Relaxed surfaces of Ti2NO (P63/mmc)

Miller indices refer to the conventional cell with roughly a = 3.0 Å, c = 10.0 Å. A slab's termination, or an adsorbate's site, needn't be the most stable one. Unless it was free, the lattice is the bulk crystal's, which may come from another functional.

A (0001) slab (4 N, 4 O and 8 Ti atoms), relaxed in r2SCAN:
16
Lattice="2.9874 0 0 0 5.1743 0 0 0 24.7657" pbc="T T F"
O 1.494 0.821 7.618
Ti 0 1.674 8.604
Ti 1.494 4.375 8.727
N 1.494 2.586 9.822
N 0 0.011 9.862
Ti 1.494 0.897 10.981
Ti 0 3.426 10.97
O 0 1.732 12.368
O 1.494 4.319 12.398
Ti 1.494 0.839 13.796
Ti 0 3.484 13.784
N 1.494 2.598 14.904
N 0 5.173 14.944
Ti 0 1.788 16.039
Ti 1.494 4.261 16.162
O 0 3.408 17.147

A (0001) slab with H added as an adsorbate (1 H, 8 N, 8 O and 16 Ti atoms), relaxed in r2SCAN with the first 22 atoms held:
33
Lattice="2.9874 5.1743 0 -2.9874 5.1743 0 0 0 24.7657" pbc="T T F"
O -1.494 5.995 6.368
O 1.494 5.995 6.368
Ti 0 1.674 7.354
Ti 0 6.849 7.354
Ti -1.494 4.375 7.477
Ti 1.494 4.375 7.477
N 0 0.011 8.612
N 0 5.186 8.612
N -1.494 7.76 8.572
N 1.494 7.76 8.572
Ti 0 3.426 9.72
Ti -1.494 6.072 9.731
Ti 1.494 6.072 9.731
Ti 0 8.6 9.72
O 0 1.732 11.118
O -1.494 4.319 11.148
O 1.494 4.319 11.148
O 0 6.906 11.118
Ti 0 3.484 12.534
Ti -1.494 6.013 12.546
Ti 1.494 6.013 12.546
Ti 0 8.659 12.534
N 1.494 2.587 13.649
N -1.494 2.596 13.654
N -2.977 5.172 13.692
N -0.011 5.172 13.692
Ti -0.004 1.773 14.787
Ti 0.004 6.947 14.787
Ti -1.494 4.249 14.918
Ti 1.494 4.24 14.868
H 1.494 6.061 15.765
O -0.007 3.427 15.886
O 0.007 8.601 15.886

A (0001) slab (8 N, 8 O and 16 Ti atoms), relaxed in HSE06+D4 with the first 22 atoms held:
32
Lattice="2.9874 5.1743 0 -2.9874 5.1743 0 0 0 24.7657" pbc="T T F"
O -1.494 5.995 6.368
O 1.494 5.995 6.368
Ti 0 1.674 7.354
Ti 0 6.849 7.354
Ti -1.494 4.375 7.477
Ti 1.494 4.375 7.477
N 0 0.011 8.612
N 0 5.186 8.612
N -1.494 7.76 8.572
N 1.494 7.76 8.572
Ti 0 3.426 9.72
Ti -1.494 6.072 9.731
Ti 1.494 6.072 9.731
Ti 0 8.6 9.72
O 0 1.732 11.118
O -1.494 4.319 11.148
O 1.494 4.319 11.148
O 0 6.906 11.118
Ti 0 3.484 12.534
Ti -1.494 6.013 12.546
Ti 1.494 6.013 12.546
Ti 0 8.659 12.534
N -1.494 2.596 13.625
N 1.494 2.596 13.625
N 0 5.169 13.675
N 0 10.344 13.675
Ti 0 1.787 14.732
Ti 0 6.961 14.732
Ti -1.494 4.231 14.87
Ti 1.494 4.231 14.87
O 0 3.406 15.848
O 0 8.58 15.848

A (0001) slab with H added as an adsorbate (1 H, 8 N, 8 O and 16 Ti atoms), relaxed in HSE06+D4 with the first 22 atoms held:
33
Lattice="2.9874 5.1743 0 -2.9874 5.1743 0 0 0 24.7657" pbc="T T F"
O -1.494 5.995 6.368
O 1.494 5.995 6.368
Ti 0 1.674 7.354
Ti 0 6.849 7.354
Ti -1.494 4.375 7.477
Ti 1.494 4.375 7.477
N 0 0.011 8.612
N 0 5.186 8.612
N -1.494 7.76 8.572
N 1.494 7.76 8.572
Ti 0 3.426 9.72
Ti -1.494 6.072 9.731
Ti 1.494 6.072 9.731
Ti 0 8.6 9.72
O 0 1.732 11.118
O -1.494 4.319 11.148
O 1.494 4.319 11.148
O 0 6.906 11.118
Ti 0 3.484 12.534
Ti -1.494 6.013 12.546
Ti 1.494 6.013 12.546
Ti 0 8.659 12.534
N -1.494 2.594 13.624
N -1.494 7.752 13.624
N -2.976 5.175 13.672
N -0.011 5.175 13.672
Ti -0.011 1.776 14.737
Ti 0.011 6.951 14.737
Ti 1.494 4.223 14.818
Ti -1.494 4.233 14.875
H 1.494 6.068 15.713
O -0.008 3.431 15.831
O 0.008 8.605 15.831
